Relaxed surfaces of BiInTe (Pnma)

Miller indices refer to the conventional cell with roughly a = 17.3 Å, b = 4.4 Å, c = 5.7 Å. A slab's termination, or an adsorbate's site, needn't be the most stable one. Unless it was free, the lattice is the bulk crystal's, which may come from another functional.

A (301) slab (20 Bi, 20 In and 20 Te atoms), relaxed in r2SCAN+rVV10:
60
Lattice="4.4143 0 0 0 23.7713 0 0 0 33.2257" pbc="T T F"
In 1.104 18.406 6.918
Bi 3.311 10.994 7.871
In 3.311 13.822 8.322
Te 1.104 15.554 8.361
Te 1.104 3.021 8.673
Bi 1.104 22.593 8.671
Te 3.311 6.879 8.754
Te 3.311 19.099 8.996
Bi 3.311 0.429 10.028
In 3.311 4.261 9.987
Bi 1.104 11.021 9.969
In 1.104 8.111 10.077
In 1.104 20.783 10.929
In 3.311 17.302 11.133
Bi 3.311 14.446 11.574
Bi 1.104 1.858 12.433
Te 3.311 22.107 12.436
Te 1.104 6.836 12.639
Te 1.104 18.478 12.594
Te 3.311 10.617 12.818
Bi 3.311 3.902 12.888
Bi 1.104 14.762 13.635
In 3.311 8.04 14.033
In 1.104 11.916 14.128
In 3.311 21.025 15.107
In 1.104 1.134 15.234
Bi 3.311 18.147 15.574
Bi 1.104 5.443 16.358
Te 1.104 22.319 16.445
Te 3.311 2.373 16.626
Te 1.104 10.556 16.6
Te 3.311 14.381 16.781
Bi 3.311 7.486 16.868
Bi 1.104 18.553 17.651
In 3.311 11.795 17.991
In 1.104 15.675 18.118
In 3.311 1.013 19.098
In 1.104 4.889 19.192
Bi 3.311 21.939 19.591
Bi 1.104 9.027 20.338
Te 1.104 2.312 20.408
Te 3.311 6.093 20.586
Te 3.311 18.223 20.632
Bi 3.311 11.071 20.792
Te 1.104 14.593 20.79
Bi 1.104 22.254 21.652
In 1.104 19.399 22.093
In 3.311 15.917 22.297
In 3.311 4.818 23.148
In 1.104 8.668 23.239
Bi 1.104 12.5 23.198
Bi 3.311 1.908 23.257
Te 1.104 17.601 24.23
Te 1.104 6.05 24.471
Te 3.311 9.908 24.553
Bi 3.311 14.107 24.555
Te 3.311 21.146 24.865
In 1.104 22.878 24.904
Bi 1.104 1.934 25.355
In 3.311 18.295 26.307

A (111) slab (24 Bi, 24 In and 24 Te atoms), relaxed in r2SCAN+rVV10:
72
Lattice="6.969 0 0 2.7961 17.7488 0 0 0 33.7893" pbc="T T F"
Bi 7.339 9.129 7.496
Te 5.101 11.039 7.941
Bi 7.301 17.291 7.869
Te 0.479 2.356 8.034
Te 8.764 13.63 8.634
Bi 4.673 15.909 8.64
In 3.212 1.969 8.692
In 2.286 10.912 8.847
Te 3.908 4.738 8.871
In 6.732 4.748 9.332
In 6.039 13.434 9.281
Bi 7.8 7.363 9.918
In 6.32 0.475 10.025
Bi 4.985 8.148 10.744
Bi 4.176 16.803 11.522
Te 4.143 1.64 11.629
In 3.482 4.455 11.735
Te 2.206 10.305 11.667
Bi 8.461 15.345 11.961
Te 0.714 3.913 12.057
Te 5.677 12.997 12.119
In 6.315 10.254 12.202
In 2.843 12.908 12.629
Bi 4.911 6.444 13.259
Bi 2.12 7.445 13.986
In 4.211 0.809 14.43
Te 1.38 0.838 14.928
In 0.709 3.638 14.939
Te 6.249 9.731 15.018
Bi 8.362 16.056 14.953
Bi 5.602 14.805 15.398
Te 4.865 3.398 15.462
In 3.393 9.572 15.482
Te 2.77 12.351 15.473
In 6.911 12.309 16.051
Bi 2.035 5.712 16.481
Bi 6.268 6.778 17.308
In 1.392 0.181 17.738
Te 5.534 0.139 18.317
In 4.91 2.918 18.307
Te 3.438 9.091 18.327
Bi 5.497 15.433 18.391
Te 2.055 2.758 18.772
Bi 2.737 14.182 18.837
In 7.594 8.852 18.85
Te 6.923 11.652 18.861
In 4.092 11.681 19.359
Bi 6.183 5.044 19.803
Bi 3.392 6.046 20.53
In 8.256 17.331 21.161
In 1.988 2.236 21.587
Te 7.589 8.577 21.732
Te 5.422 17.241 21.67
Bi 2.638 14.893 21.828
Te 6.097 2.185 22.123
In 4.821 8.035 22.055
Te 4.16 10.849 22.16
Bi 6.923 13.436 22.267
Bi 3.318 4.341 23.045
In 1.984 12.015 23.765
Bi 7.472 5.127 23.871
In 1.572 7.742 24.458
In 5.061 16.805 24.509
In 6.017 1.578 24.942
Te 4.395 7.751 24.918
In 5.091 10.521 25.098
Bi 6.426 14.329 25.149
Te 9.304 16.609 25.156
Te 3.202 1.451 25.849
Te 7.824 10.133 25.755
Bi 3.798 12.947 25.92
Bi 0.964 3.361 26.294

A (212) slab (20 Bi, 20 In and 20 Te atoms), relaxed in r2SCAN+rVV10 with the first 24 atoms held:
60
Lattice="10.3453 0 0 -2.811 18.0147 0 0 0 25.6571" pbc="T T F"
Bi 6.102 16.452 10.927
In 4.132 12.791 11.005
In 7.421 9.799 11.404
Te 6.981 12.614 11.403
Te 8.508 3.556 11.595
Bi 2.809 7.246 11.679
Bi 5.624 6.066 11.753
Te -0.075 9.756 11.838
Te 1.452 0.698 12.03
In 1.012 3.513 12.028
In 4.301 0.521 12.428
Bi -0.48 14.875 12.505
In 0.365 12.203 13.229
Bi 2.334 15.864 13.152
In 3.654 9.211 13.629
Te 3.214 12.026 13.628
Te 4.741 2.968 13.819
Bi -0.958 6.658 13.904
Bi 1.856 5.478 13.978
Te 6.503 9.168 14.062
Te 8.03 0.11 14.254
In 7.59 2.925 14.253
Bi 6.099 14.287 14.73
In -2.277 17.948 14.653
Bi -0.512 9.159 7.223
Te 7.49 10.826 7.365
Te 8.939 2.043 7.599
Bi 7.162 15.929 8.144
In 7.739 4.612 8.526
In 1.214 1.73 8.56
In 8.101 13.191 8.777
Te 0.5 13.467 9.182
Te 2.142 4.244 9.333
In 0.916 10.691 9.267
Bi -1.046 6.988 9.37
Bi -0.705 17.063 9.382
Bi 6.42 7.96 9.485
In 5.074 4.072 9.703
Te 3.675 10.397 9.703
Te 5.208 1.206 9.77
In 8.029 1.08 10.168
Bi 3.298 15.447 10.276
Bi -1.443 15.292 15.381
In 6.982 11.644 15.489
Te -0.542 11.519 15.887
Te 0.991 2.328 15.954
In -0.408 8.653 15.954
Bi 8.591 4.764 16.172
Bi 5.712 5.737 16.287
Te 2.523 8.481 16.324
Bi 2.559 13.676 16.275
In 3.75 2.033 16.39
Te 1.355 17.272 16.475
In 4.099 17.548 16.88
In 7.272 8.112 17.131
In 3.452 10.994 17.097
Bi 5.038 14.81 17.513
Te 6.073 10.682 18.058
Te 7.521 1.899 18.292
Bi 5.178 3.565 18.434

A (311) slab (16 Bi, 16 In and 16 Te atoms), relaxed in r2SCAN+rVV10:
48
Lattice="6.969 0 0 1.4194 20.208 0 0 0 27.454" pbc="T T F"
Te 0.398 0.665 7.126
In 6.484 2.764 8.666
Te 3.698 3.099 8.713
Bi 7.135 7.409 8.83
Bi 7.292 15.161 9.313
In 1.517 19.339 9.4
In 2.545 13.032 9.52
Bi 2.794 16.746 9.836
Te 4.839 9.076 9.884
Te 5.673 19.016 9.962
Bi 0.687 4.841 10.353
In 2.086 8.492 10.746
In 3.563 1.409 10.965
Bi 4.774 5.184 11.306
Te 0.707 1.108 11.4
Te 1.484 11.104 11.658
In 5.662 10.872 11.973
Bi 4.359 13.459 12.184
Bi 7.054 14.848 12.315
In 5.784 17.477 12.368
Te 2.878 17.205 12.864
Bi 4.831 2.798 13.19
Te 2.073 7.024 13.176
In 6.136 6.651 13.513
In 2.21 19.908 13.941
Bi 2.095 3.553 14.264
Te 6.273 19.534 14.278
Te 5.468 9.353 14.59
In 2.562 9.081 15.086
Bi 1.291 11.711 15.139
Bi 3.986 13.1 15.27
In 2.683 15.687 15.481
Te 6.861 15.455 15.796
Bi 2.152 1.166 16.148
Te 6.219 5.242 16.054
In 3.363 4.942 16.489
In 6.26 18.067 16.708
Bi 6.239 1.51 17.101
Te 2.672 7.543 17.492
Bi 5.552 9.812 17.618
Te 3.506 17.482 17.57
In 5.801 13.527 17.934
In 6.828 7.22 18.054
Bi 1.053 11.398 18.141
Bi 8.18 19.15 18.624
Te 3.229 3.252 18.741
In 0.443 3.587 18.788
Te 6.528 5.685 20.328

A (211) slab (16 Bi, 16 In and 16 Te atoms), relaxed in r2SCAN+rVV10 with the first 16 atoms held:
48
Lattice="6.969 0 0 -1.3767 18.7089 0 0 0 27.467" pbc="T T F"
In 3.599 2.714 11.429
Te 0.768 2.455 11.901
Te 1.986 8.771 12.386
In 6.123 8.511 12.858
Bi 4.853 4.572 13.26
Te 5.47 11.239 13.354
In 2.911 17.578 13.59
Bi 4.164 14.971 13.67
Bi 1.385 13.716 13.797
In 2.639 11.109 13.877
Te 0.079 17.448 14.113
Bi 2.074 5.406 14.207
In 0.803 1.467 14.609
Te 4.941 1.207 15.081
Te 6.159 7.523 15.566
In 3.327 7.263 16.038
Bi 3.083 16.852 7.277
Bi 0.155 16.329 7.598
Te 0.653 0.67 7.783
In 3.564 0.758 7.966
Bi 0.2 8.31 8.142
Te 3.954 3.508 8.682
In 0.029 3.497 8.838
Te 4.916 10.115 9.007
In 2.072 9.907 9.73
Bi 0.702 6.162 10.18
Te 1.538 12.61 10.209
In 5.732 12.413 10.545
Bi 4.264 14.957 10.546
In -1.151 18.661 10.543
Bi 0.125 16.073 10.611
Bi 4.825 6.637 11.042
Te 2.918 18.706 10.964
Bi 5.531 12.403 16.312
Bi 2.128 3.308 16.397
Te 2.642 9.987 16.573
Bi 1.176 13.789 16.837
In -0.208 16.378 16.781
In -0.209 9.886 17.08
Bi 6.261 3.844 17.363
Te 4.042 16.066 17.437
In 4.906 0.064 17.717
In 0.37 6.288 18.505
Te 0.707 18.509 18.557
Te 3.187 6.309 18.738
Bi 6.815 1.605 19.354
Te -0.46 8.721 19.639
In 3.285 9.221 19.758

A (412) slab (24 Bi, 24 In and 24 Te atoms), relaxed in r2SCAN+rVV10 with the first 26 atoms held:
72
Lattice="10.3453 0 0 4.7233 19.6994 0 0 0 26.4718" pbc="T T F"
Bi 5.624 3.891 11.104
Bi 2.809 5.057 11.299
In 7.421 7.606 11.607
Bi 3.288 13.377 11.792
In 4.132 10.611 11.894
Te 10.27 7.467 12.02
Te 6.981 10.349 12.242
Te 12.753 17.224 12.196
Te 4.741 0.407 12.417
In 5.257 16.961 12.544
Bi 6.102 14.195 12.646
In 7.59 0.267 12.83
Bi 1.856 2.816 13.139
Bi 9.388 3.982 13.333
In 3.654 6.531 13.642
Bi 9.866 12.302 13.826
In 10.71 9.536 13.928
Te 6.503 6.392 14.054
Te 8.986 16.149 14.23
Te 3.214 9.274 14.276
Te 5.697 19.031 14.452
In 11.835 15.886 14.578
Bi 12.68 13.12 14.68
In 8.546 18.891 14.865
Bi 8.435 1.741 15.173
Bi 5.62 2.907 15.368
In 4.499 9.419 7.151
Bi 9.893 7.726 7.435
Te 7.649 9.584 7.771
Bi 10.962 15.402 7.919
Te 4.552 12.333 8.017
Te 9.949 19.317 8.168
Te 1.821 2.571 8.309
Bi 13.795 16.316 8.361
In 12.348 13.01 8.628
In 12.639 18.812 9.035
In 4.397 2.133 9.198
Bi 9.498 5.375 9.32
Bi 6.58 6.122 9.255
In 11.357 8.77 9.698
Bi 7.106 14.344 9.748
In 7.952 11.557 9.786
Te 3.775 8.482 10.042
Te 6.123 18.306 10.152
Te 8.494 1.538 10.354
Te 10.78 11.423 10.428
In 8.927 17.991 10.543
In 1.007 1.394 10.746
Bi 9.85 15.265 10.768
In 10.237 5.404 15.726
Bi 6.117 11.232 15.704
In 7.04 8.507 15.929
Te 5.187 15.074 16.044
Te 2.75 5.26 16.118
Te 9.844 8.192 16.32
Te 12.193 18.015 16.43
Bi 8.861 12.153 16.723
In 8.015 14.941 16.686
In 4.61 17.727 16.774
Bi 4.664 0.676 17.217
Bi 1.746 1.423 17.151
In 6.847 4.665 17.274
In 3.328 7.686 17.437
In 3.62 13.488 17.844
Bi 12.517 10.182 18.111
Te 9.423 4.227 18.163
Te 6.018 7.181 18.304
Te 11.415 14.164 18.454
Bi 5.006 11.096 18.553
Te 8.318 16.914 18.701
Bi 6.074 18.772 19.037
In 11.468 17.079 19.321

A (312) slab (20 Bi, 20 In and 20 Te atoms), relaxed in r2SCAN+rVV10 with the first 24 atoms held:
60
Lattice="10.3453 0 0 0.9561 18.7351 0 0 0 25.611" pbc="T T F"
Te 1.93 3.336 11.508
Te 5.219 0.447 11.601
Bi 7.055 15.315 11.617
In 4.779 3.242 11.934
In 8.068 0.224 11.975
Bi 9.391 5.81 11.964
Bi 6.577 6.991 12.031
In 7.899 12.576 12.019
In 0.843 9.558 12.06
Te 10.748 12.353 12.393
Bi 9.869 16.221 12.377
Te 3.692 9.464 12.486
Te 8.508 2.489 13.647
Te 2.408 18.335 13.74
Bi 3.288 14.467 13.756
In 1.012 2.395 14.073
Bi 5.624 4.962 14.103
In 5.257 18.111 14.114
Bi 2.809 6.143 14.17
In 7.421 8.71 14.199
In 4.132 11.728 14.158
Te 6.981 11.505 14.532
Bi 6.102 15.373 14.516
Te 10.27 8.616 14.625
Te 9.467 5.001 7.225
Te 2.49 2.159 7.44
In 8.233 10.842 7.359
Bi 4.398 16.885 7.546
Bi 3.276 9.222 7.79
Bi 7.236 17.808 7.911
Te 1.051 11.097 7.992
Te 8.323 13.842 7.968
In 1.678 4.795 8.21
In 5.157 1.645 8.368
In 5.766 14.562 8.49
Te 5.723 4.225 9.367
Te 8.957 1.276 9.456
Bi 10.882 16.037 9.49
In 8.584 4.114 9.733
Bi 2.809 6.934 9.807
In 1.381 13.254 9.818
In 1.415 1.013 9.862
Bi 10.258 7.875 9.899
In 4.759 10.437 9.973
Te 7.523 10.266 10.367
Bi 3.284 17.058 10.396
Te 4.213 13.162 10.455
Bi 8.72 5.215 15.708
Te 4.623 1.59 15.836
In 10.9 11.099 15.785
In 1.054 16.927 15.812
In 4.093 8.029 15.878
In 7.414 1.488 16.139
Bi 9.798 13.655 16.202
Te 8.753 17.434 16.208
Bi 1.297 4.204 16.329
Te 3.252 10.621 16.698
Bi 2.312 14.518 16.659
Te 6.742 7.756 16.801
Bi 8.967 3.252 17.879

A (302) slab (20 Bi, 20 In and 20 Te atoms), relaxed in r2SCAN+rVV10 with the first 28 atoms held:
60
Lattice="4.4143 0 0 0 38.4075 0 0 0 29.0275" pbc="T T F"
In 3.311 25.601 11.482
Te 3.311 9.646 12.016
Te 1.104 35.576 12.121
Bi 1.104 12.692 12.718
In 1.104 19.621 12.655
In 1.104 29.268 12.752
Bi 1.104 22.478 13.114
Te 1.104 26.444 13.133
Te 3.311 0.71 13.449
Bi 3.311 4.676 13.468
In 3.311 36.294 13.83
In 3.311 7.533 13.927
Bi 3.311 14.462 13.864
Te 3.311 29.985 14.461
Te 1.104 17.508 14.566
In 1.104 1.553 15.1
In 1.104 11.2 15.197
Bi 1.104 33.032 15.163
Bi 1.104 4.41 15.56
Te 1.104 8.376 15.578
Te 3.311 21.049 15.895
Bi 3.311 25.015 15.913
In 3.311 18.226 16.276
Bi 3.311 34.801 16.31
In 3.311 27.872 16.373
Te 3.311 11.917 16.907
Te 1.104 37.848 17.012
In 1.104 21.892 17.546
Te 1.104 32.999 7.238
Te 3.311 36.702 8.419
Bi 3.311 2.356 8.71
In 3.311 33.787 8.743
Te 1.104 15.198 9.728
In 3.311 4.966 9.865
In 1.104 9.63 9.913
In 1.104 37.494 10.009
Bi 1.104 30.789 10.221
Te 1.104 6.478 10.693
Bi 1.104 1.897 10.767
Te 3.311 18.849 11.019
Bi 3.311 22.642 11.001
In 3.311 15.889 11.268
Bi 3.311 32.53 11.403
Bi 1.104 14.953 17.637
In 1.104 31.54 17.694
Bi 1.104 24.828 18.022
Te 1.104 28.662 18.054
Bi 3.311 7.225 18.208
Te 3.311 2.711 18.43
Bi 3.311 16.711 18.794
In 3.311 38.255 18.808
In 3.311 10.04 18.989
Bi 1.104 34.952 19.179
In 1.104 4.267 19.3
Te 3.311 32.276 19.432
Bi 1.104 6.917 20.317
In 1.104 13.66 20.295
Te 1.104 10.72 20.635
Bi 3.311 36.263 20.874
Te 3.311 14.39 21.815

A (213) slab (28 Bi, 28 In and 28 Te atoms), relaxed in r2SCAN+rVV10 with the first 38 atoms held:
84
Lattice="14.2988 0 0 -6.1221 17.7324 0 0 0 28.1476" pbc="T T F"
Bi 1.692 7.775 11.572
Te 6.073 12.981 11.604
In -0.29 4.133 11.879
In 6.391 10.161 11.861
Te 0.028 1.313 12.136
Bi 4.409 6.519 12.168
In -0.758 12.902 12.385
Bi 1.348 16.487 12.378
Te 7.178 3.918 12.634
Te 9.134 10.063 12.742
In 2.771 1.079 12.99
Bi 8.841 15.226 12.997
Bi -2.396 7.463 13.207
Te 1.985 12.668 13.24
In 9.92 3.82 13.514
In 2.303 9.848 13.496
Te 10.239 1.001 13.771
Bi 0.321 6.206 13.803
In 9.452 12.59 14.02
Bi -2.74 16.175 14.014
Te 3.089 3.605 14.269
Te 5.046 9.751 14.377
In 12.981 0.766 14.625
Bi 4.753 14.914 14.632
Bi 7.814 7.15 14.843
Te -2.104 12.355 14.875
In 5.832 3.508 15.149
In -1.785 9.536 15.131
Te 6.15 0.688 15.406
Bi 10.531 5.893 15.438
Bi 7.47 15.862 15.649
In 5.364 12.277 15.656
Te -0.999 3.293 15.904
Te 0.957 9.438 16.012
In 8.893 0.454 16.26
Bi 0.665 14.601 16.267
Bi 3.726 6.837 16.478
Te 8.107 12.043 16.51
Te 12.167 2.334 7.155
Te 5.063 4.939 7.738
Bi 6.776 16.449 8.141
In 0.28 2.084 8.464
Bi 8.89 8.798 8.5
Te 8.112 1.953 8.787
Bi -4.732 17.263 8.971
In 7.416 4.684 9.112
Te 0.985 4.674 9.345
In 7.75 14.148 9.547
In 10.861 1.872 9.571
Bi 2.692 16.063 9.671
Bi 5.986 8.155 9.817
Te -3.942 13.359 9.764
In 3.735 4.495 10.172
In 10.463 10.588 10.259
Te 4.073 1.649 10.5
Bi 8.631 6.795 10.676
Bi 5.368 17.032 10.795
Te 11.26 4.298 11.02
Te -1.102 10.449 10.983
In 3.431 13.699 11.057
In 6.814 1.393 11.32
Bi -1.374 15.53 11.364
In 1.745 3.143 16.778
In 8.278 9.189 16.878
Bi 6.428 5.595 17.107
Te 1.801 0.399 17.326
In 1.443 11.993 17.307
Bi 3.376 15.543 17.266
In -1.683 17.438 17.444
Te 11.112 9.1 17.641
Te 9.187 2.744 17.939
Bi -0.466 6.635 17.91
Bi -3.553 14.392 18.141
Te 4.117 11.681 18.157
In 11.832 3.335 18.311
In -2.558 11.756 18.283
In 4.502 8.808 18.513
Bi 2.131 5.219 18.766
Bi -0.743 15.196 18.916
Te 7.151 8.69 19.352
In 0.725 8.754 19.469
Te -0.1 11.45 19.71
Bi -0.732 4.708 20.185
Te 3.016 8.479 20.894

A (313) slab (28 Bi, 28 In and 28 Te atoms), relaxed in r2SCAN+rVV10 with the first 38 atoms held:
84
Lattice="14.2988 0 0 -2.0338 18.119 0 0 0 27.9248" pbc="T T F"
Bi 9.869 7.876 11.322
Bi 12.586 6.571 11.802
In 0.269 10.227 11.825
Te -0.049 13.058 11.824
Bi 6.808 15.628 11.813
Te 1.056 3.939 12.031
In 10.948 1.08 12.13
In 7.419 12.909 12.594
Te 3.012 10.05 12.693
Te 4.117 0.931 12.9
In 3.798 3.762 12.899
Bi 5.78 7.418 12.922
Bi 9.525 16.48 12.911
Bi 8.498 6.112 13.402
In 10.48 9.768 13.425
Te 10.161 12.599 13.424
Bi 2.719 15.169 13.413
Te 11.266 3.48 13.631
In 6.859 0.621 13.73
In 3.33 12.45 14.195
Te -1.076 9.591 14.294
Te 0.028 0.472 14.501
In -0.29 3.303 14.499
Bi 1.692 6.959 14.523
Bi 5.437 16.021 14.512
Bi 4.409 5.654 15.002
In 6.391 9.309 15.026
Te 6.073 12.14 15.025
Bi -1.369 14.71 15.014
Te 7.178 3.021 15.232
In 2.771 0.162 15.33
In -0.758 11.991 15.795
Te 9.134 9.132 15.894
Te 10.239 0.013 16.101
In 9.92 2.845 16.1
Bi 11.902 6.5 16.123
Bi 1.348 15.562 16.112
Bi 0.321 5.195 16.603
Te 13.303 5.387 7.277
Te 2.107 2.338 8.123
Bi 2.779 9.128 8.369
In 1.311 5.011 8.674
Te 9.136 4.955 8.75
Bi 0.7 16.668 8.668
In 4.569 1.895 9.51
Bi 3.531 17.38 9.458
In 11.778 4.83 9.582
Bi -0.115 8.412 9.603
Te 12.167 1.907 9.67
In 1.687 14.321 9.921
Te 4.289 13.559 9.965
Bi 10.865 16.297 10.172
In 4.364 10.753 10.271
Te 5.2 4.457 10.447
Bi 2.52 6.981 10.399
In 0.557 1.615 10.451
Te 7.099 10.604 10.959
In 8.036 4.265 11.191
Te 8.206 1.38 11.31
In 11.579 13.785 11.303
Bi -0.72 17.089 11.358
Te 1.983 11.691 16.614
Bi 8.876 14.101 16.567
In 10.876 17.405 16.622
In 2.154 8.806 16.734
Te 3.09 2.467 16.966
Bi 7.669 6.09 17.526
Te 4.99 8.614 17.478
In 9.633 11.456 17.474
In 5.826 2.318 17.653
Bi 11.589 14.893 17.753
In 6.469 16.869 18.003
Te 3.867 17.631 17.96
Bi 10.304 4.659 18.322
In 12.71 8.241 18.343
Te 12.321 11.164 18.255
In 5.621 11.176 18.415
Bi 4.625 13.81 18.467
Te 1.054 8.116 19.175
In 8.879 8.06 19.251
Bi 7.456 14.522 19.257
Bi 7.411 3.943 19.556
Te 8.083 10.733 19.802
Te 11.185 7.685 20.648

A (313) slab (44 Bi, 44 In and 44 Te atoms), relaxed in r2SCAN+rVV10 with the first 40 atoms held:
132
Lattice="14.2988 0 0 -2.0338 18.119 0 0 0 34.3261" pbc="T T F"
Bi 1.692 6.959 14.523
Bi 5.437 16.021 14.512
Bi 4.409 5.654 15.002
In 6.391 9.309 15.026
Te 6.073 12.14 15.025
Bi -1.369 14.71 15.014
Te 7.178 3.021 15.232
In 2.771 0.162 15.33
In -0.758 11.991 15.795
Te 9.134 9.132 15.894
Te 10.239 0.013 16.101
In 9.92 2.845 16.1
Bi 11.902 6.5 16.123
Bi 1.348 15.562 16.112
Bi 0.321 5.195 16.603
In 2.303 8.85 16.626
Te 1.985 11.681 16.625
Bi 8.841 14.251 16.614
Te 3.089 2.562 16.832
In 10.948 17.822 16.931
In 9.452 11.532 17.395
Te 5.046 8.673 17.494
In 5.832 2.386 17.7
Bi 7.814 6.041 17.723
Bi 11.559 15.104 17.712
Te 4.117 17.673 17.701
Bi 10.531 4.736 18.203
In 12.513 8.391 18.226
Te 12.195 11.222 18.225
Bi 4.753 13.792 18.214
Te 13.3 2.103 18.432
In 6.859 17.363 18.531
In 5.364 11.074 18.996
Te 0.957 8.214 19.095
In 1.744 1.927 19.3
Bi 3.726 5.582 19.324
Bi 7.47 14.645 19.313
Te 0.028 17.214 19.302
Bi 6.443 4.277 19.803
Bi 0.665 13.333 19.814
Te 13.352 5.408 7.286
Te 2.116 2.234 8.14
Bi 2.624 9.012 8.436
In 1.329 4.892 8.702
Te 9.146 4.952 8.718
Bi 0.692 16.524 8.717
Bi 3.557 17.246 9.409
In 4.618 1.747 9.474
In 11.795 4.641 9.48
Te 12.225 1.77 9.551
Bi -0.085 8.305 9.756
Te 4.277 13.408 10.025
In 1.689 14.253 10.091
Bi 10.926 16.092 10.322
Te 5.193 4.371 10.381
Bi 2.538 6.83 10.45
In 4.21 10.618 10.352
In 0.591 1.496 10.474
Te 6.989 10.367 10.856
In 7.999 4.231 11.136
Te 8.199 1.368 11.219
Bi 9.923 7.643 11.257
Bi -0.675 17.004 11.421
In 11.669 13.696 11.644
Bi 6.8 15.535 11.813
Bi 12.445 6.099 11.946
In 10.932 1.073 11.977
Te 1.074 3.843 12.048
In 0.385 9.974 12.038
Te 0.033 12.834 11.952
In 7.244 12.694 12.402
Te 4.123 0.916 12.892
In 3.868 3.763 12.882
Bi 5.823 7.423 12.915
Te 3.081 9.982 12.921
Bi 9.461 16.514 12.981
Bi 8.471 6.004 13.405
In 10.497 9.556 13.378
Te 10.001 12.386 13.449
Bi 2.736 15.184 13.4
Te 11.328 3.507 13.549
In 6.909 0.624 13.648
In 3.35 12.48 14.211
Te 13.204 9.528 14.43
Te 0.019 0.448 14.506
In -0.258 3.269 14.541
In 8.394 7.967 19.785
Te 8.116 10.788 19.82
Te 9.23 1.708 19.896
In 2.751 16.875 20.115
In 1.226 10.612 20.678
Te 11.106 7.728 20.777
In 11.937 1.68 20.948
Bi -0.335 5.232 20.922
Bi 3.366 14.17 20.926
Te 10.399 16.968 20.877
Bi 10.939 12.84 21.345
Te 5.054 1.253 21.405
Bi 2.312 3.813 21.411
In 4.268 7.472 21.444
Te 4.012 10.319 21.434
In -1.143 16.661 21.924
In 7.751 1.261 22.288
Te 7.061 7.392 22.279
In 11.502 10.163 22.35
Bi 9.989 5.137 22.38
Te 6.068 16.52 22.374
Bi -0.699 13.82 22.513
In 8.731 15.658 22.682
Bi 6.777 12.35 22.905
Bi 12.511 3.593 23.069
Te -0.064 9.868 23.107
In 0.136 7.004 23.19
Te 1.146 0.869 23.47
Bi 5.597 4.406 23.876
Te 2.942 6.864 23.945
In 7.544 9.739 23.852
In 3.925 0.617 23.974
Bi 9.474 13.262 24.004
In 4.413 15.101 24.235
Te 1.824 15.947 24.301
Bi 8.22 2.931 24.57
In 10.639 6.595 24.846
Te 10.209 9.465 24.775
In 3.517 9.488 24.852
Bi 2.544 12.109 24.917
In 6.806 6.344 25.624
Te 13.288 6.284 25.608
Bi 5.409 12.831 25.609
Bi 5.511 2.223 25.89
Te 6.019 9.001 26.186
Te 9.082 5.828 27.04

A (112) slab (20 Bi, 20 In and 20 Te atoms), relaxed in r2SCAN+rVV10:
60
Lattice="10.3453 0 0 3.7671 17.5684 0 0 0 27.6031" pbc="T T F"
Te 9.499 5.394 7.14
Te 2.586 2.558 8.018
In 1.666 5.217 8.164
In 5.268 2.339 9.107
Bi 7.2 16.398 9.16
Bi 10.084 17.315 9.275
Te 5.777 5.125 9.417
Bi 10.462 8.712 9.363
In 8.63 5.159 9.798
Bi 2.694 7.296 9.91
Te 8.999 2.339 10.2
Te 11.035 13.621 10.22
In 1.451 2.161 10.631
In 8.46 14.376 10.717
In 11.411 10.941 10.975
Te 3.873 10.946 11.195
Bi 13.708 16.139 11.292
Bi 6.618 8.506 11.397
Te 2.008 4.92 11.736
Bi 9.341 7.209 11.746
Bi 6.128 17.288 11.894
In 4.927 4.898 12.18
In 4.135 13.503 12.276
Te 5.214 2.114 12.552
In 8.102 1.957 12.884
Te 6.998 13.399 12.972
In 7.579 10.63 13.07
Bi 9.858 16.03 13.555
Bi 2.832 8.358 13.686
Te 10.353 10.842 13.692
Te 8.425 4.617 13.911
Bi 5.601 7.1 13.917
Bi 12.688 16.997 14.048
In 11.199 4.829 14.533
Te 1.435 2.059 14.631
In 10.677 13.501 14.72
Te 3.219 13.345 15.051
In 4.298 1.955 15.327
In 3.506 10.561 15.423
Bi 6.072 15.739 15.709
Bi 9.437 8.25 15.857
Te 6.425 10.538 15.867
Bi 1.815 6.953 16.206
Bi 8.838 16.888 16.311
Te 4.56 4.513 16.408
In 7.368 4.518 16.628
In 10.318 1.083 16.886
In 6.982 13.298 16.972
Te 7.744 1.837 17.383
Te 9.779 13.12 17.403
Bi 5.739 8.163 17.693
In 10.148 10.3 17.805
Bi 8.316 6.746 18.241
Te 2.656 10.333 18.186
Bi 12.462 15.712 18.328
Bi 5 16.629 18.443
In 3.165 13.12 18.496
In 6.767 10.242 19.439
Te 5.847 12.901 19.585
Te 9.28 10.065 20.463
